Relaxed structures from a DFT study of SiH2N(CH3)2 adsorbed on Si/Ti-terminated C54-TiSi2(131) (axes a < b < c)

They can include metastable forms and reference structures, such as a clean host or a free molecule. Learned potentials proposed many of the starting structures, and made any amorphous part.

A slab (C2H8NSi49Ti24), relaxed in rev-vdW-DF2 with the first 36 atoms held:
84
Lattice="11.2998 0 0 -0.3276 9.7828 0 0 0 25" pbc="T T F"
Ti 2.534 0.134 6.02
Si -0.004 1.211 6
Si 8.731 2.317 6.04
Ti 6.192 3.394 6.02
Si 3.653 4.472 6
Si 1.088 5.578 6.04
Ti 9.849 6.655 6.02
Si 7.311 7.733 6
Si 4.746 8.839 6.04
Si 6.667 0.95 6.575
Si 4.103 2.057 6.615
Ti 1.564 3.134 6.596
Si 10.325 4.211 6.575
Si 7.76 5.317 6.615
Ti 5.221 6.395 6.596
Si 2.682 7.472 6.575
Si 0.117 8.578 6.615
Ti 8.879 9.656 6.596
Si 4.083 0.167 8.302
Si 1.518 1.274 8.342
Ti 10.279 2.351 8.322
Si 7.74 3.428 8.302
Si 5.175 4.535 8.342
Ti 2.636 5.612 8.322
Si 0.098 6.689 8.302
Si 8.832 7.796 8.342
Ti 6.294 8.873 8.322
Si 8.189 1.013 8.918
Ti 5.651 2.09 8.898
Si 3.112 3.168 8.878
Si 0.547 4.274 8.918
Ti 9.308 5.351 8.898
Si 6.769 6.428 8.878
Si 4.204 7.535 8.918
Ti 1.666 8.612 8.898
Si 10.427 9.69 8.878
Si 0.53 2.371 10.607
Si 9.295 3.478 10.618
Si 4.148 5.652 10.598
Si 7.823 8.914 10.616
Si 5.589 0.27 10.707
Ti 3.049 1.333 10.694
Ti 6.7 4.591 10.683
Si 1.599 6.79 10.694
Ti 10.36 7.854 10.667
Ti 9.739 1.024 11.209
Si 7.231 2.154 11.198
Ti 2.08 4.3 11.216
Si 10.878 5.414 11.194
Ti 5.74 7.56 11.219
Si 3.235 8.669 11.176
Si 4.601 3.275 11.303
Si 8.273 6.522 11.295
Si 0.63 9.767 11.283
Ti 10.813 3.503 12.848
Si 8.407 4.475 12.755
Ti 7.138 0.296 12.899
Si 5.505 5.693 12.916
Ti 3.121 6.808 12.888
Si 4.696 1.329 12.964
Si 1.988 2.457 12.978
Si 0.654 7.782 12.959
Si 9.306 8.972 12.986
Si 7.243 7.634 13.407
Ti 2.223 9.776 13.448
Si -0.03 1.03 13.508
Si 8.793 2.071 13.531
Ti 6.293 3.364 13.545
Si 1.08 5.356 13.517
Si 4.723 8.666 13.507
Si 3.546 4.332 13.558
Ti 9.795 6.456 13.587
Si 7.262 5.567 14.836
H 6.95 3.978 15.243
H 9.531 3.784 15.615
N 8.982 5.84 15.554
H 6.446 6.121 15.983
H 8.521 7.876 16.008
C 9.569 4.677 16.254
H 10.624 4.878 16.499
C 9.032 7.014 16.461
H 10.082 7.288 16.661
H 9.016 4.467 17.188
H 8.541 6.785 17.423

A slab (C2H8NSi49Ti24), relaxed in rev-vdW-DF2 with the first 36 atoms held:
84
Lattice="11.2998 0 0 -0.3276 9.7828 0 0 0 25" pbc="T T F"
Ti 2.534 0.134 6.02
Si -0.004 1.211 6
Si 8.731 2.317 6.04
Ti 6.192 3.394 6.02
Si 3.653 4.472 6
Si 1.088 5.578 6.04
Ti 9.849 6.655 6.02
Si 7.311 7.733 6
Si 4.746 8.839 6.04
Si 6.667 0.95 6.575
Si 4.103 2.057 6.615
Ti 1.564 3.134 6.596
Si 10.325 4.211 6.575
Si 7.76 5.317 6.615
Ti 5.221 6.395 6.596
Si 2.682 7.472 6.575
Si 0.117 8.578 6.615
Ti 8.879 9.656 6.596
Si 4.083 0.167 8.302
Si 1.518 1.274 8.342
Ti 10.279 2.351 8.322
Si 7.74 3.428 8.302
Si 5.175 4.535 8.342
Ti 2.636 5.612 8.322
Si 0.098 6.689 8.302
Si 8.832 7.796 8.342
Ti 6.294 8.873 8.322
Si 8.189 1.013 8.918
Ti 5.651 2.09 8.898
Si 3.112 3.168 8.878
Si 0.547 4.274 8.918
Ti 9.308 5.351 8.898
Si 6.769 6.428 8.878
Si 4.204 7.535 8.918
Ti 1.666 8.612 8.898
Si 10.427 9.69 8.878
Si 5.63 0.218 10.619
Si 0.493 2.391 10.614
Si 4.166 5.653 10.617
Si 7.848 8.895 10.605
Ti 3.038 1.336 10.694
Si 9.241 3.533 10.694
Ti 6.702 4.594 10.673
Si 1.608 6.793 10.709
Ti 10.365 7.856 10.694
Ti 9.715 1.044 11.215
Si 7.221 2.151 11.186
Ti 2.082 4.295 11.223
Si 10.882 5.409 11.176
Ti 5.762 7.544 11.184
Si 3.24 8.68 11.2
Si 0.953 0.006 11.299
Si 4.623 3.248 11.277
Si 8.273 6.511 11.277
Ti 7.159 0.247 12.845
Si 4.745 1.209 12.774
Ti 10.763 3.558 12.894
Si 8.295 4.529 12.94
Ti 3.152 6.825 12.897
Si 1.884 2.465 12.988
Si 5.666 5.751 13.005
Si 0.711 7.861 12.98
Si 9.31 8.984 12.981
Si 3.647 4.404 13.357
Ti 9.868 6.521 13.444
Si 11.176 1.082 13.501
Si 8.703 2.114 13.527
Si 1.076 5.408 13.512
Si 7.296 7.567 13.503
Si 4.839 8.564 13.482
Ti 2.644 0.082 13.596
Ti 6.111 3.199 13.559
Si 3.753 2.427 14.855
H 5.327 2.618 15.282
N 3.306 0.75 15.6
H 5.341 0.158 15.805
H 1.303 1.396 15.977
H 3.153 3.231 15.988
C 4.401 0.128 16.372
C 2.105 0.827 16.468
H 3.838 8.857 16.593
H 1.407 9.594 16.685
H 4.551 0.672 17.322
H 2.347 1.327 17.422

A slab (C2H8NSi49Ti24), relaxed in rev-vdW-DF2 with the first 36 atoms held:
84
Lattice="11.2998 0 0 -0.3276 9.7828 0 0 0 25" pbc="T T F"
Ti 2.534 0.134 6.02
Si -0.004 1.211 6
Si 8.731 2.317 6.04
Ti 6.192 3.394 6.02
Si 3.653 4.472 6
Si 1.088 5.578 6.04
Ti 9.849 6.655 6.02
Si 7.311 7.733 6
Si 4.746 8.839 6.04
Si 6.667 0.95 6.575
Si 4.103 2.057 6.615
Ti 1.564 3.134 6.596
Si 10.325 4.211 6.575
Si 7.76 5.317 6.615
Ti 5.221 6.395 6.596
Si 2.682 7.472 6.575
Si 0.117 8.578 6.615
Ti 8.879 9.656 6.596
Si 4.083 0.167 8.302
Si 1.518 1.274 8.342
Ti 10.279 2.351 8.322
Si 7.74 3.428 8.302
Si 5.175 4.535 8.342
Ti 2.636 5.612 8.322
Si 0.098 6.689 8.302
Si 8.832 7.796 8.342
Ti 6.294 8.873 8.322
Si 8.189 1.013 8.918
Ti 5.651 2.09 8.898
Si 3.112 3.168 8.878
Si 0.547 4.274 8.918
Ti 9.308 5.351 8.898
Si 6.769 6.428 8.878
Si 4.204 7.535 8.918
Ti 1.666 8.612 8.898
Si 10.427 9.69 8.878
Si 0.533 2.371 10.608
Si 9.297 3.477 10.614
Si 4.15 5.653 10.599
Si 7.823 8.914 10.614
Si 5.589 0.27 10.708
Ti 3.049 1.333 10.693
Ti 6.699 4.59 10.681
Si 1.597 6.792 10.695
Ti 10.361 7.851 10.667
Ti 9.741 1.026 11.2
Si 7.233 2.152 11.198
Ti 2.08 4.301 11.217
Si 10.878 5.415 11.2
Ti 5.742 7.56 11.227
Si 3.234 8.669 11.176
Si 4.601 3.274 11.302
Si 8.271 6.521 11.298
Si 0.63 9.766 11.284
Si 8.403 4.468 12.742
Ti 10.813 3.501 12.849
Ti 7.136 0.29 12.899
Si 5.505 5.697 12.928
Ti 3.119 6.808 12.886
Si 4.698 1.328 12.962
Si 1.984 2.457 12.976
Si 0.659 7.783 12.966
Si 9.295 8.98 12.961
Si 7.252 7.63 13.422
Ti 2.223 9.777 13.446
Si 11.264 1.025 13.511
Si 8.793 2.065 13.525
Ti 6.291 3.365 13.543
Si 1.082 5.355 13.522
Si 4.718 8.666 13.508
Si 3.547 4.332 13.557
Ti 9.791 6.457 13.601
Si 7.278 5.534 14.825
H 6.911 3.959 15.252
H 9.905 7.672 15.377
N 9.036 5.686 15.483
H 9.348 3.607 15.727
H 6.555 6.136 16.01
C 9.37 6.979 16.098
C 9.558 4.545 16.258
H 10.65 4.633 16.372
H 8.479 7.538 16.426
H 10.067 6.845 16.937
H 9.085 4.502 17.256

A slab (C2H8NSi49Ti24), relaxed in rev-vdW-DF2 with the first 36 atoms held:
84
Lattice="11.2998 0 0 -0.3276 9.7828 0 0 0 25" pbc="T T F"
Ti 2.534 0.134 6.02
Si -0.004 1.211 6
Si 8.731 2.317 6.04
Ti 6.192 3.394 6.02
Si 3.653 4.472 6
Si 1.088 5.578 6.04
Ti 9.849 6.655 6.02
Si 7.311 7.733 6
Si 4.746 8.839 6.04
Si 6.667 0.95 6.575
Si 4.103 2.057 6.615
Ti 1.564 3.134 6.596
Si 10.325 4.211 6.575
Si 7.76 5.317 6.615
Ti 5.221 6.395 6.596
Si 2.682 7.472 6.575
Si 0.117 8.578 6.615
Ti 8.879 9.656 6.596
Si 4.083 0.167 8.302
Si 1.518 1.274 8.342
Ti 10.279 2.351 8.322
Si 7.74 3.428 8.302
Si 5.175 4.535 8.342
Ti 2.636 5.612 8.322
Si 0.098 6.689 8.302
Si 8.832 7.796 8.342
Ti 6.294 8.873 8.322
Si 8.189 1.013 8.918
Ti 5.651 2.09 8.898
Si 3.112 3.168 8.878
Si 0.547 4.274 8.918
Ti 9.308 5.351 8.898
Si 6.769 6.428 8.878
Si 4.204 7.535 8.918
Ti 1.666 8.612 8.898
Si 10.427 9.69 8.878
Si 0.517 2.395 10.621
Si 4.177 5.651 10.631
Si 7.83 8.906 10.614
Si 5.599 0.255 10.678
Ti 3.047 1.326 10.679
Si 9.259 3.515 10.676
Ti 6.713 4.584 10.668
Si 1.614 6.776 10.678
Ti 10.359 7.85 10.663
Ti 9.723 1.044 11.209
Si 7.224 2.146 11.172
Ti 2.09 4.305 11.239
Si 10.881 5.409 11.174
Ti 5.739 7.56 11.246
Si 3.195 8.665 11.199
Si 0.944 0.007 11.265
Si 4.612 3.264 11.274
Si 8.264 6.526 11.275
Ti 7.169 0.293 12.872
Si 4.657 1.299 12.931
Ti 10.79 3.541 12.887
Si 8.339 4.541 12.895
Ti 3.143 6.781 12.933
Si 0.657 7.845 12.876
Si 1.958 2.461 12.966
Si 5.655 5.708 12.979
Si 9.316 8.996 12.965
Ti 6.22 3.247 13.436
Ti 9.859 6.529 13.432
Si 4.823 8.69 13.416
Ti 2.515 0.017 13.542
Si 11.244 1.062 13.478
Si 8.749 2.124 13.534
Si 3.699 4.24 13.476
Si 1.02 5.423 13.47
Si 7.35 7.556 13.464
H 2.762 6.73 14.86
Si 3.725 7.901 15.274
N 2.563 9.26 15.674
H 4.45 0.904 15.925
H 0.887 7.963 15.865
C 3.53 0.583 16.432
C 1.362 8.791 16.409
H 2.844 1.443 16.491
H 0.633 9.613 16.492
H 4.29 7.445 16.591
H 1.637 8.451 17.425
H 3.778 0.255 17.459
